Relaxed structures from a DFT study of Sc substituting for Al at the Σ5 (310)[001] symmetric tilt grain boundary in L12 Al3Sc

They can include metastable forms and reference structures, such as a clean host or a free molecule. Learned potentials proposed many of the starting structures, and made any amorphous part.

A periodic cell (131 Al and 45 Sc atoms), relaxed in r2SCAN with the first 24 atoms held:
176
Lattice="8.1732 0 0 4.0866 12.923 0 0 0 29.1493" pbc="T T T"
Al 3.065 8.679 0.652
Al 7.152 8.679 0.652
Al 3.065 2.18 0.864
Al 7.152 2.18 0.864
Al 1.022 0.281 1.239
Al 5.108 0.281 1.239
Al 5.108 6.674 1.205
Al 9.195 6.674 1.205
Al 3.065 4.714 1.862
Al 7.152 4.714 1.862
Sc 7.152 11.267 1.947
Sc 11.238 11.267 1.947
Al 3.065 8.885 27.265
Al 7.152 8.885 27.265
Al 3.065 2.257 27.366
Al 7.152 2.257 27.366
Sc 5.108 10.694 28.375
Sc 9.195 10.694 28.375
Al 7.152 12.734 28.604
Al 11.238 12.734 28.604
Sc 5.108 3.984 28.725
Sc 9.195 3.984 28.725
Al 3.065 6.12 28.768
Al 7.152 6.12 28.768
Al 5.108 9.313 2.427
Al 9.194 9.313 2.427
Al 1.022 2.921 2.498
Al 5.109 2.919 2.498
Sc 3.065 7.359 3.21
Sc 7.152 7.359 3.209
Al 3.066 0.92 3.25
Al 7.15 0.921 3.25
Al 5.107 5.43 3.842
Al 9.194 5.43 3.843
Al 5.107 11.911 3.844
Al 9.194 11.91 3.845
Sc 3.065 3.518 4.526
Sc 7.151 3.518 4.526
Al 7.149 9.952 4.48
Al 11.237 9.952 4.48
Al 1.021 1.566 5.141
Al 5.108 1.566 5.141
Al 5.108 8.018 5.133
Al 9.194 8.017 5.135
Al 3.062 6.084 5.798
Al 7.151 6.084 5.799
Sc 7.149 12.546 5.779
Sc 11.237 12.546 5.779
Al 5.107 10.601 6.425
Al 9.194 10.601 6.422
Al 5.107 4.149 6.453
Al 9.194 4.152 6.452
Al 3.064 2.206 7.094
Al 7.149 2.206 7.094
Sc 3.063 8.661 7.087
Sc 7.149 8.661 7.087
Al 1.019 0.271 7.72
Al 5.106 0.274 7.719
Al 5.107 6.724 7.721
Al 9.193 6.723 7.722
Sc 3.064 4.784 8.398
Sc 7.147 4.785 8.398
Al 7.149 11.25 8.356
Al 11.235 11.249 8.356
Al 1.018 2.849 9.044
Al 5.105 2.846 9.048
Al 5.106 9.295 9.023
Al 9.192 9.296 9.022
Sc 3.061 0.899 9.656
Sc 7.149 0.899 9.656
Al 3.061 7.363 9.706
Al 7.15 7.363 9.706
Al 5.105 5.457 10.325
Al 9.191 5.457 10.319
Al 5.105 11.906 10.288
Al 9.192 11.906 10.29
Sc 7.149 9.958 10.892
Sc 11.235 9.958 10.892
Al 3.062 3.439 10.995
Al 7.15 3.439 10.995
Al 1.019 1.529 11.635
Al 5.107 1.519 11.633
Al 5.106 8.059 11.731
Al 9.192 8.055 11.714
Sc 3.073 6.021 12.292
Sc 7.14 6.023 12.291
Al 7.146 12.486 12.299
Al 11.238 12.486 12.298
Al 5.107 4.04 12.68
Al 9.193 4.069 12.688
Al 5.106 10.672 12.765
Al 9.193 10.659 12.755
Sc 3.064 2.229 13.783
Sc 7.148 2.229 13.784
Al 1.02 0.204 14.014
Al 5.106 0.17 14.021
Al 9.195 6.795 14.1
Sc 3.079 8.926 14.123
Sc 7.136 8.926 14.123
Al 5.108 6.765 14.156
Al 5.108 4.225 15.238
Al 9.199 4.232 15.238
Al 5.107 10.769 15.415
Al 9.192 10.783 15.409
Al 3.06 6.227 15.755
Al 7.159 6.223 15.751
Al 7.129 12.659 15.811
Al 11.261 12.659 15.811
Al 5.111 8.202 16.434
Sc 5.108 1.63 16.526
Sc 1.024 1.663 16.528
Sc 9.193 8.208 16.472
Al 3.077 3.597 17.012
Al 7.141 3.596 17.01
Al 7.132 10.054 17.101
Al 11.255 10.055 17.101
Sc 5.11 5.548 17.806
Sc 9.195 5.494 17.837
Al 5.109 11.995 17.844
Al 9.195 11.975 17.848
Al 3.062 1.012 18.438
Al 7.157 1.011 18.437
Al 3.057 7.483 18.459
Al 7.159 7.483 18.46
Al 1.024 2.948 19.087
Al 5.109 2.96 19.072
Sc 5.108 9.403 19.15
Sc 9.194 9.428 19.204
Al 3.074 4.902 19.74
Al 7.143 4.901 19.74
Al 7.137 11.359 19.752
Al 11.252 11.359 19.752
Sc 1.023 0.377 20.381
Sc 5.11 0.369 20.373
Al 5.109 6.834 20.405
Al 9.196 6.831 20.411
Al 3.066 2.316 21.023
Al 7.151 2.317 21.023
Al 3.075 8.761 21.068
Al 7.142 8.762 21.068
Sc 5.109 4.261 21.694
Sc 9.195 4.26 21.694
Al 5.109 10.719 21.704
Al 9.195 10.723 21.721
Al 3.067 6.194 22.339
Al 7.149 6.194 22.34
Al 7.153 12.654 22.325
Al 11.239 12.655 22.325
Al 1.022 1.675 22.957
Al 5.109 1.674 22.955
Sc 5.109 8.132 23.011
Sc 9.195 8.134 23.01
Al 3.066 3.625 23.627
Al 7.151 3.625 23.627
Al 7.153 10.076 23.661
Al 11.239 10.075 23.66
Al 5.109 5.56 24.329
Al 9.195 5.56 24.329
Sc 5.109 12.029 24.263
Sc 9.196 12.031 24.267
Al 3.066 1.023 24.885
Al 7.153 1.023 24.885
Al 3.067 7.453 24.947
Al 7.153 7.453 24.947
Sc 1.022 2.962 25.491
Sc 5.109 2.963 25.493
Al 5.108 9.483 25.598
Al 9.195 9.483 25.599
Al 7.151 11.401 26.233
Al 11.238 11.401 26.233
Al 3.066 4.859 26.346
Al 7.152 4.859 26.345
Al 1.021 0.447 26.903
Al 5.108 0.447 26.903
Sc 5.108 6.899 26.95
Sc 9.195 6.899 26.947

A periodic cell (131 Al and 45 Sc atoms), relaxed in r2SCAN with the first 24 atoms held:
176
Lattice="8.1732 0 0 4.0866 12.923 0 0 0 29.1493" pbc="T T T"
Al 3.065 8.679 0.652
Al 7.152 8.679 0.652
Al 3.065 2.18 0.864
Al 7.152 2.18 0.864
Al 1.022 0.281 1.239
Al 5.108 0.281 1.239
Al 5.108 6.674 1.205
Al 9.195 6.674 1.205
Al 3.065 4.714 1.862
Al 7.152 4.714 1.862
Sc 7.152 11.267 1.947
Sc 11.238 11.267 1.947
Al 3.065 8.885 27.265
Al 7.152 8.885 27.265
Al 3.065 2.257 27.366
Al 7.152 2.257 27.366
Sc 5.108 10.694 28.375
Sc 9.195 10.694 28.375
Al 7.152 12.734 28.604
Al 11.238 12.734 28.604
Sc 5.108 3.984 28.725
Sc 9.195 3.984 28.725
Al 3.065 6.12 28.768
Al 7.152 6.12 28.768
Al 5.108 9.311 2.429
Al 9.194 9.311 2.428
Al 1.022 2.918 2.497
Al 5.109 2.919 2.496
Al 3.065 0.918 3.247
Al 7.152 0.918 3.247
Sc 3.065 7.358 3.211
Sc 7.151 7.357 3.212
Al 5.108 5.431 3.841
Al 9.194 5.429 3.842
Al 5.107 11.905 3.843
Al 9.194 11.902 3.843
Sc 3.067 3.517 4.522
Sc 7.15 3.517 4.522
Al 7.151 9.944 4.482
Al 11.237 9.945 4.483
Al 1.021 1.56 5.135
Al 5.108 1.561 5.136
Al 5.108 8.013 5.14
Al 9.194 8.014 5.139
Al 3.064 6.081 5.801
Al 7.149 6.081 5.801
Sc 7.151 12.537 5.771
Sc 11.235 12.537 5.771
Al 9.193 4.147 6.447
Al 5.107 4.151 6.449
Al 5.107 10.591 6.424
Al 9.194 10.589 6.423
Al 3.059 2.198 7.082
Al 7.154 2.198 7.082
Sc 3.062 8.649 7.104
Sc 7.15 8.648 7.104
Al 1.019 0.26 7.703
Al 5.106 0.259 7.708
Al 5.106 6.72 7.74
Al 9.193 6.717 7.734
Al 7.149 11.235 8.35
Al 11.235 11.235 8.35
Sc 3.063 4.784 8.386
Sc 7.147 4.784 8.386
Al 1.018 2.84 9.026
Al 5.105 2.842 9.034
Al 5.106 9.278 9.038
Al 9.192 9.283 9.036
Sc 3.064 0.878 9.635
Sc 7.146 0.878 9.636
Al 3.064 7.348 9.75
Al 7.146 7.348 9.751
Al 9.19 5.454 10.334
Al 5.105 11.888 10.272
Al 9.192 11.889 10.28
Al 5.104 5.462 10.357
Sc 7.148 9.956 10.897
Sc 11.236 9.956 10.897
Al 3.073 3.432 10.951
Al 7.136 3.433 10.95
Al 1.021 1.484 11.58
Al 5.104 1.509 11.605
Al 5.106 8.059 11.769
Al 9.191 8.069 11.77
Al 7.147 12.477 12.298
Al 11.237 12.475 12.298
Sc 3.036 5.995 12.401
Sc 7.174 5.992 12.406
Al 9.193 3.977 12.572
Al 5.103 4.022 12.657
Al 5.106 10.674 12.776
Al 9.193 10.676 12.773
Sc 3.071 2.214 13.719
Sc 7.137 2.207 13.706
Al 1.02 0.219 14.018
Al 5.104 0.198 14.001
Al 5.106 6.863 14.198
Al 9.194 6.898 14.193
Sc 3.071 9.018 14.167
Sc 7.143 9.021 14.165
Al 5.146 4.301 15.195
Sc 9.164 4.26 15.201
Al 5.108 10.79 15.448
Al 9.195 10.784 15.441
Al 3.055 6.312 15.79
Al 7.161 6.341 15.8
Al 7.163 12.638 15.816
Al 11.229 12.634 15.813
Al 9.202 8.255 16.448
Sc 5.114 1.668 16.508
Al 5.107 8.245 16.45
Sc 1.023 1.604 16.563
Al 3.071 3.61 17.08
Al 7.15 3.603 17.124
Al 7.151 10.035 17.102
Al 11.239 10.037 17.103
Sc 5.111 5.594 17.823
Sc 9.197 5.605 17.85
Al 5.11 11.997 17.863
Al 9.196 12.015 17.854
Al 3.083 1.021 18.447
Al 3.077 7.516 18.446
Al 7.142 7.518 18.45
Al 7.139 1.018 18.451
Al 1.028 2.98 19.093
Al 5.107 2.982 19.08
Sc 5.109 9.42 19.14
Sc 9.196 9.417 19.138
Al 3.075 4.917 19.746
Al 7.154 11.365 19.748
Al 11.236 11.365 19.749
Al 7.144 4.918 19.752
Sc 1.025 0.385 20.381
Sc 5.11 0.385 20.389
Al 5.11 6.852 20.41
Al 9.197 6.856 20.423
Al 3.067 2.33 21.033
Al 7.151 2.331 21.03
Al 3.066 8.781 21.068
Al 7.154 8.781 21.069
Sc 5.109 4.273 21.705
Sc 9.197 4.274 21.703
Al 5.111 10.725 21.706
Al 9.196 10.724 21.705
Al 3.066 6.209 22.339
Al 7.154 6.21 22.34
Al 7.152 12.659 22.325
Al 11.241 12.66 22.325
Al 1.022 1.683 22.959
Al 5.11 1.684 22.96
Sc 5.11 8.14 23.013
Sc 9.197 8.143 23.016
Al 3.066 3.633 23.633
Al 7.153 3.633 23.633
Al 7.153 10.081 23.656
Al 11.24 10.081 23.656
Al 5.109 5.568 24.334
Al 9.196 5.569 24.334
Sc 5.11 12.034 24.264
Sc 9.196 12.034 24.264
Al 3.066 1.027 24.887
Al 7.154 1.027 24.887
Al 3.067 7.458 24.95
Al 7.154 7.458 24.95
Sc 1.022 2.968 25.495
Sc 5.109 2.968 25.496
Al 5.108 9.487 25.599
Al 9.195 9.488 25.599
Al 7.151 11.404 26.233
Al 11.239 11.403 26.233
Al 3.065 4.863 26.347
Al 7.153 4.863 26.347
Al 1.022 0.448 26.904
Al 5.108 0.449 26.904
Sc 5.108 6.903 26.95
Sc 9.195 6.903 26.951

A periodic cell (131 Al and 45 Sc atoms), relaxed in r2SCAN with the first 24 atoms held:
176
Lattice="8.1732 0 0 4.0866 12.923 0 0 0 29.1493" pbc="T T T"
Al 3.065 8.679 0.652
Al 7.152 8.679 0.652
Al 3.065 2.18 0.864
Al 7.152 2.18 0.864
Al 1.022 0.281 1.239
Al 5.108 0.281 1.239
Al 5.108 6.674 1.205
Al 9.195 6.674 1.205
Al 3.065 4.714 1.862
Al 7.152 4.714 1.862
Sc 7.152 11.267 1.947
Sc 11.238 11.267 1.947
Al 3.065 8.885 27.265
Al 7.152 8.885 27.265
Al 3.065 2.257 27.366
Al 7.152 2.257 27.366
Sc 5.108 10.694 28.375
Sc 9.195 10.694 28.375
Al 7.152 12.734 28.604
Al 11.238 12.734 28.604
Sc 5.108 3.984 28.725
Sc 9.195 3.984 28.725
Al 3.065 6.12 28.768
Al 7.152 6.12 28.768
Al 5.108 9.309 2.426
Al 9.195 9.31 2.429
Al 1.022 2.919 2.498
Al 5.109 2.918 2.5
Al 3.065 0.919 3.249
Al 7.151 0.919 3.249
Sc 3.065 7.354 3.213
Sc 7.152 7.354 3.213
Al 5.108 5.426 3.846
Al 9.194 5.426 3.845
Al 5.107 11.904 3.844
Al 9.194 11.906 3.844
Sc 3.064 3.516 4.529
Sc 7.153 3.516 4.528
Al 7.15 9.944 4.481
Al 11.237 9.944 4.481
Al 1.021 1.561 5.143
Al 5.107 1.562 5.138
Al 5.107 8.01 5.137
Al 9.194 8.01 5.139
Al 3.062 6.075 5.807
Al 7.151 6.075 5.807
Sc 7.15 12.539 5.775
Sc 11.236 12.54 5.775
Al 5.107 10.589 6.419
Al 9.193 10.589 6.421
Al 5.107 4.146 6.459
Al 9.194 4.146 6.461
Al 3.065 2.199 7.093
Al 7.147 2.199 7.093
Sc 3.063 8.644 7.095
Sc 7.149 8.644 7.094
Al 1.019 0.258 7.709
Al 5.106 0.258 7.713
Al 5.106 6.711 7.733
Al 9.193 6.709 7.738
Al 7.144 11.23 8.343
Al 11.24 11.231 8.343
Sc 3.063 4.775 8.412
Sc 7.148 4.775 8.413
Al 5.106 9.271 9.018
Al 9.192 9.278 9.024
Al 1.018 2.833 9.058
Al 5.105 2.836 9.053
Sc 3.066 0.878 9.633
Sc 7.144 0.879 9.634
Al 3.061 7.341 9.736
Al 7.15 7.342 9.736
Al 5.104 11.89 10.287
Al 9.192 11.887 10.289
Al 5.104 5.448 10.354
Al 9.191 5.447 10.355
Sc 7.152 9.934 10.878
Sc 11.231 9.933 10.877
Al 3.059 3.417 10.996
Al 7.152 3.418 10.996
Al 1.02 1.494 11.648
Al 5.106 1.506 11.624
Al 5.106 8.046 11.765
Al 9.191 8.042 11.757
Al 7.189 12.474 12.261
Al 11.197 12.474 12.264
Sc 3.053 5.993 12.37
Sc 7.158 5.992 12.37
Al 5.105 4.033 12.674
Al 9.193 3.987 12.677
Al 5.104 10.564 12.733
Al 9.193 10.637 12.768
Sc 3.109 2.24 13.789
Sc 7.104 2.238 13.788
Al 5.105 0.147 14.042
Sc 1.023 0.019 14.128
Al 5.106 6.795 14.173
Al 9.193 6.815 14.195
Sc 3.06 8.94 14.153
Sc 7.149 8.942 14.152
Al 5.109 4.253 15.216
Al 9.197 4.256 15.21
Al 9.19 10.711 15.435
Al 5.104 10.581 15.544
Al 3.063 6.254 15.778
Al 7.153 6.254 15.776
Al 7.196 12.629 15.962
Al 11.196 12.628 15.96
Al 5.108 8.154 16.452
Al 9.193 8.188 16.455
Sc 1.023 1.734 16.589
Sc 5.111 1.703 16.552
Al 3.081 3.645 17.029
Al 7.137 3.645 17.031
Al 7.199 9.994 17.115
Al 11.187 9.992 17.114
Sc 5.109 5.583 17.804
Sc 9.195 5.557 17.807
Al 5.111 12.041 17.808
Al 9.196 12.01 17.849
Al 3.058 7.493 18.448
Al 7.159 7.495 18.447
Al 3.083 1.043 18.465
Al 7.137 1.043 18.466
Al 1.023 2.996 19.111
Al 5.111 2.99 19.097
Sc 5.108 9.428 19.098
Sc 9.195 9.404 19.146
Al 3.067 4.919 19.744
Al 7.15 4.919 19.743
Al 7.157 11.368 19.745
Al 11.232 11.368 19.746
Sc 1.024 0.385 20.372
Sc 5.11 0.382 20.393
Al 9.197 6.846 20.408
Al 5.109 6.856 20.403
Al 3.066 2.337 21.037
Al 7.152 2.337 21.036
Al 3.069 8.779 21.059
Al 7.148 8.778 21.059
Sc 5.11 4.279 21.703
Sc 9.196 4.282 21.704
Al 5.109 10.724 21.687
Al 9.195 10.724 21.702
Al 3.067 6.214 22.331
Al 7.15 6.214 22.331
Al 7.151 12.659 22.323
Al 11.241 12.659 22.322
Al 1.023 1.684 22.958
Al 5.108 1.686 22.962
Sc 5.109 8.146 23.008
Sc 9.196 8.142 23.01
Al 3.066 3.636 23.633
Al 7.152 3.636 23.633
Al 7.153 10.082 23.651
Al 11.24 10.082 23.651
Al 5.109 5.571 24.329
Al 9.196 5.571 24.33
Sc 5.109 12.033 24.257
Sc 9.196 12.035 24.261
Al 3.065 1.028 24.885
Al 7.154 1.028 24.885
Al 3.067 7.461 24.947
Al 7.154 7.462 24.947
Sc 1.022 2.97 25.495
Sc 5.109 2.97 25.495
Al 5.108 9.489 25.596
Al 9.195 9.488 25.596
Al 7.151 11.404 26.231
Al 11.238 11.405 26.231
Al 3.067 4.863 26.347
Al 7.151 4.864 26.347
Al 1.021 0.448 26.902
Al 5.109 0.448 26.902
Sc 5.108 6.903 26.949
Sc 9.195 6.903 26.949

A periodic cell (131 Al and 45 Sc atoms), relaxed in r2SCAN with the first 24 atoms held:
176
Lattice="8.1732 0 0 4.0866 12.923 0 0 0 29.1493" pbc="T T T"
Al 3.065 8.679 0.652
Al 7.152 8.679 0.652
Al 3.065 2.18 0.864
Al 7.152 2.18 0.864
Al 1.022 0.281 1.239
Al 5.108 0.281 1.239
Al 5.108 6.674 1.205
Al 9.195 6.674 1.205
Al 3.065 4.714 1.862
Al 7.152 4.714 1.862
Sc 7.152 11.267 1.947
Sc 11.238 11.267 1.947
Al 3.065 8.885 27.265
Al 7.152 8.885 27.265
Al 3.065 2.257 27.366
Al 7.152 2.257 27.366
Sc 5.108 10.694 28.375
Sc 9.195 10.694 28.375
Al 7.152 12.734 28.604
Al 11.238 12.734 28.604
Sc 5.108 3.984 28.725
Sc 9.195 3.984 28.725
Al 3.065 6.12 28.768
Al 7.152 6.12 28.768
Al 5.108 9.319 2.432
Al 9.194 9.319 2.432
Al 1.022 2.926 2.503
Al 5.109 2.927 2.503
Sc 3.065 7.371 3.216
Sc 7.152 7.37 3.216
Al 3.065 0.93 3.255
Al 7.152 0.93 3.255
Al 5.108 5.444 3.848
Al 9.194 5.444 3.848
Al 5.108 11.922 3.85
Al 9.194 11.922 3.85
Sc 3.065 3.536 4.534
Sc 7.152 3.536 4.534
Al 7.15 9.966 4.491
Al 11.237 9.967 4.491
Al 1.02 1.583 5.15
Al 5.108 1.583 5.149
Al 5.108 8.037 5.147
Al 9.194 8.038 5.146
Al 3.064 6.108 5.81
Al 7.15 6.108 5.809
Sc 7.15 12.566 5.788
Sc 11.237 12.565 5.79
Al 5.107 10.625 6.442
Al 9.194 10.625 6.442
Al 5.108 4.179 6.463
Al 9.193 4.179 6.462
Al 3.063 2.232 7.098
Al 7.15 2.23 7.107
Sc 3.063 8.687 7.108
Sc 7.15 8.688 7.11
Al 1.015 0.297 7.73
Al 5.11 0.298 7.731
Al 5.107 6.757 7.739
Al 9.192 6.757 7.74
Sc 3.062 4.823 8.411
Sc 7.149 4.825 8.407
Al 7.148 11.275 8.375
Al 11.236 11.279 8.38
Al 1.015 2.883 9.047
Al 5.109 2.883 9.047
Al 5.103 9.332 9.054
Al 9.195 9.332 9.053
Sc 3.062 0.931 9.646
Sc 7.149 0.929 9.689
Al 3.062 7.406 9.738
Al 7.149 7.403 9.733
Al 5.106 5.516 10.344
Al 9.189 5.516 10.344
Al 5.106 11.937 10.314
Al 9.191 11.938 10.315
Sc 7.149 9.994 10.931
Sc 11.235 10.004 10.93
Al 3.061 3.493 10.985
Al 7.148 3.495 10.993
Al 1.041 1.587 11.616
Al 5.085 1.588 11.616
Al 5.1 8.106 11.771
Al 9.197 8.106 11.771
Sc 3.062 6.068 12.343
Sc 7.149 6.066 12.346
Al 7.149 12.54 12.282
Al 11.235 12.557 12.358
Al 5.1 4.099 12.674
Al 9.197 4.099 12.675
Al 5.095 10.722 12.847
Al 9.204 10.721 12.848
Sc 3.062 2.332 13.741
Sc 7.149 2.304 13.752
Al 1.113 0.289 13.977
Al 5.01 0.29 13.976
Sc 7.149 8.893 14.136
Al 5.103 6.793 14.185
Al 9.197 6.793 14.183
Sc 3.063 8.934 14.179
Al 5.103 4.247 15.222
Al 9.202 4.247 15.223
Al 5.193 10.617 15.467
Al 9.106 10.615 15.468
Sc 11.235 12.431 15.52
Al 3.064 6.235 15.785
Al 7.151 6.244 15.784
Al 7.153 12.602 15.857
Sc 1.053 1.669 16.499
Sc 5.076 1.67 16.5
Al 5.123 8.133 16.47
Al 9.181 8.132 16.471
Al 3.064 3.607 17.017
Al 7.151 3.578 16.983
Al 11.237 9.949 17.059
Al 7.15 9.964 17.138
Sc 5.112 5.526 17.804
Sc 9.191 5.526 17.805
Al 5.058 11.968 17.786
Al 9.243 11.969 17.786
Al 3.065 0.97 18.417
Al 7.152 0.958 18.353
Al 7.153 7.443 18.444
Al 3.065 7.463 18.429
Al 1.009 2.932 19.061
Al 5.122 2.933 19.061
Sc 5.115 9.36 19.135
Sc 9.187 9.361 19.135
Al 3.065 4.871 19.725
Al 7.152 4.87 19.729
Al 7.151 11.33 19.711
Al 11.237 11.321 19.717
Sc 1.022 0.339 20.357
Sc 5.109 0.339 20.357
Al 5.104 6.806 20.401
Al 9.2 6.806 20.401
Al 3.065 2.29 21.003
Al 7.152 2.286 20.999
Al 3.065 8.744 21.055
Al 7.152 8.736 21.058
Sc 5.109 4.232 21.68
Sc 9.195 4.232 21.681
Al 5.109 10.69 21.688
Al 9.195 10.69 21.688
Al 3.065 6.173 22.324
Al 7.152 6.174 22.324
Al 7.152 12.632 22.305
Al 11.239 12.625 22.303
Al 1.024 1.652 22.941
Al 5.107 1.653 22.942
Sc 5.109 8.113 23.004
Sc 9.196 8.113 23.004
Al 3.066 3.604 23.616
Al 7.152 3.604 23.616
Al 7.153 10.057 23.645
Al 11.239 10.058 23.643
Sc 5.109 12.013 24.249
Sc 9.195 12.014 24.25
Al 5.11 5.543 24.319
Al 9.194 5.543 24.32
Al 3.066 1.009 24.877
Al 7.152 1.008 24.876
Al 3.067 7.441 24.943
Al 7.153 7.442 24.943
Sc 1.022 2.95 25.484
Sc 5.109 2.95 25.484
Al 5.108 9.474 25.592
Al 9.195 9.473 25.591
Al 7.151 11.395 26.227
Al 11.238 11.395 26.226
Al 3.066 4.85 26.341
Al 7.152 4.851 26.341
Al 1.022 0.439 26.895
Al 5.108 0.439 26.895
Sc 5.108 6.893 26.943
Sc 9.195 6.892 26.943

A periodic cell (132 Al and 44 Sc atoms), relaxed in r2SCAN with the first 24 atoms held:
176
Lattice="8.1732 0 0 4.0866 12.923 0 0 0 29.1493" pbc="T T T"
Al 3.065 8.679 0.652
Al 7.152 8.679 0.652
Al 3.065 2.18 0.864
Al 7.152 2.18 0.864
Al 1.022 0.281 1.239
Al 5.108 0.281 1.239
Al 5.108 6.674 1.205
Al 9.195 6.674 1.205
Al 3.065 4.714 1.862
Al 7.152 4.714 1.862
Sc 7.152 11.267 1.947
Sc 11.238 11.267 1.947
Al 3.065 8.885 27.265
Al 7.152 8.885 27.265
Al 3.065 2.257 27.366
Al 7.152 2.257 27.366
Sc 5.108 10.694 28.375
Sc 9.195 10.694 28.375
Al 7.152 12.734 28.604
Al 11.238 12.734 28.604
Sc 5.108 3.984 28.725
Sc 9.195 3.984 28.725
Al 3.065 6.12 28.768
Al 7.152 6.12 28.768
Al 5.108 9.317 2.432
Al 9.194 9.317 2.431
Al 1.021 2.924 2.503
Al 5.108 2.924 2.503
Sc 3.064 7.367 3.214
Sc 7.15 7.367 3.214
Al 3.063 0.928 3.255
Al 7.151 0.929 3.255
Al 5.106 5.44 3.848
Al 9.192 5.44 3.848
Al 5.106 11.92 3.85
Al 9.193 11.92 3.849
Sc 3.062 3.531 4.535
Sc 7.15 3.531 4.535
Al 7.148 9.963 4.488
Al 11.235 9.963 4.489
Al 5.105 8.033 5.144
Al 9.192 8.033 5.142
Al 1.018 1.58 5.153
Al 5.106 1.58 5.152
Al 3.061 6.101 5.809
Al 7.147 6.101 5.809
Sc 7.147 12.564 5.786
Sc 11.233 12.561 5.79
Al 5.104 10.621 6.437
Al 9.19 10.62 6.436
Al 5.104 4.171 6.465
Al 9.19 4.171 6.465
Al 3.058 2.227 7.102
Al 7.147 2.224 7.112
Sc 3.059 8.682 7.102
Sc 7.146 8.682 7.103
Al 1.011 0.294 7.733
Al 5.106 0.293 7.734
Al 5.103 6.749 7.735
Al 9.189 6.75 7.736
Sc 3.058 4.814 8.414
Sc 7.145 4.816 8.411
Al 7.146 11.272 8.366
Al 11.229 11.275 8.375
Al 5.097 9.323 9.042
Al 9.191 9.325 9.039
Al 1.009 2.873 9.057
Al 5.105 2.876 9.053
Sc 3.056 0.924 9.655
Sc 7.142 0.919 9.703
Al 3.056 7.399 9.731
Al 7.147 7.393 9.726
Al 5.101 5.509 10.343
Al 9.185 5.505 10.347
Al 5.103 11.929 10.306
Al 9.182 11.931 10.313
Sc 7.14 9.984 10.905
Sc 11.232 9.997 10.918
Al 3.056 3.485 10.996
Al 7.142 3.487 11.001
Al 1.033 1.569 11.641
Al 5.077 1.58 11.631
Al 5.099 8.101 11.755
Al 9.187 8.097 11.757
Sc 3.055 6.069 12.343
Sc 7.146 6.066 12.346
Al 7.128 12.524 12.279
Al 11.23 12.522 12.391
Al 5.091 4.098 12.678
Al 9.195 4.088 12.684
Al 5.105 10.707 12.822
Al 9.18 10.677 12.8
Sc 3.073 2.322 13.773
Sc 7.124 2.311 13.767
Al 5.002 0.238 13.957
Al 1.09 0.271 14.019
Sc 7.136 8.919 14.129
Al 5.1 6.829 14.169
Al 9.194 6.796 14.191
Sc 3.058 8.963 14.159
Al 9.199 4.24 15.228
Al 5.119 4.264 15.213
Al 9.114 10.677 15.434
Al 5.148 10.696 15.458
Sc 11.169 12.587 15.656
Al 3.075 6.244 15.78
Al 7.146 6.265 15.783
Al 7.214 12.634 15.873
Al 5.071 1.71 16.288
Sc 1.096 1.669 16.511
Al 5.11 8.176 16.451
Al 9.183 8.175 16.46
Al 7.123 3.527 16.96
Al 3.127 3.578 16.995
Al 7.145 9.992 17.108
Al 11.217 9.999 17.052
Sc 9.196 5.531 17.795
Sc 5.123 5.559 17.801
Al 5.058 12.015 17.802
Al 9.233 12.06 17.793
Al 3.128 0.985 18.405
Al 7.116 0.997 18.358
Al 3.069 7.48 18.416
Al 7.154 7.465 18.428
Al 5.13 2.9 18.995
Al 1.029 2.922 19.055
Sc 5.114 9.397 19.12
Sc 9.189 9.369 19.134
Al 3.084 4.871 19.707
Al 7.15 4.87 19.713
Al 7.164 11.349 19.71
Al 11.232 11.347 19.715
Sc 1.035 0.344 20.382
Sc 5.112 0.339 20.415
Al 5.111 6.817 20.39
Al 9.201 6.812 20.392
Al 3.079 2.298 20.994
Al 7.154 2.292 20.989
Al 7.154 8.745 21.052
Al 3.07 8.755 21.051
Sc 5.116 4.241 21.675
Sc 9.201 4.231 21.651
Al 5.111 10.692 21.691
Al 9.199 10.689 21.692
Al 3.067 6.18 22.313
Al 7.158 6.178 22.314
Al 7.152 12.635 22.316
Al 11.25 12.627 22.314
Al 1.027 1.662 22.945
Al 5.112 1.666 22.947
Sc 5.112 8.112 23.004
Sc 9.199 8.12 23.002
Al 3.068 3.611 23.611
Al 7.158 3.612 23.612
Al 7.155 10.058 23.646
Al 11.244 10.06 23.645
Sc 9.198 12.019 24.247
Al 5.114 5.549 24.316
Al 9.197 5.547 24.312
Sc 5.113 12.017 24.252
Al 3.068 1.014 24.881
Al 7.157 1.014 24.878
Al 3.069 7.444 24.94
Al 7.155 7.444 24.94
Sc 1.024 2.956 25.489
Sc 5.111 2.956 25.483
Al 5.109 9.475 25.592
Al 9.197 9.475 25.591
Al 7.154 11.396 26.228
Al 11.239 11.396 26.227
Al 3.068 4.854 26.339
Al 7.154 4.854 26.34
Al 1.023 0.441 26.896
Al 5.108 0.441 26.895
Sc 5.109 6.893 26.941
Sc 9.196 6.893 26.941
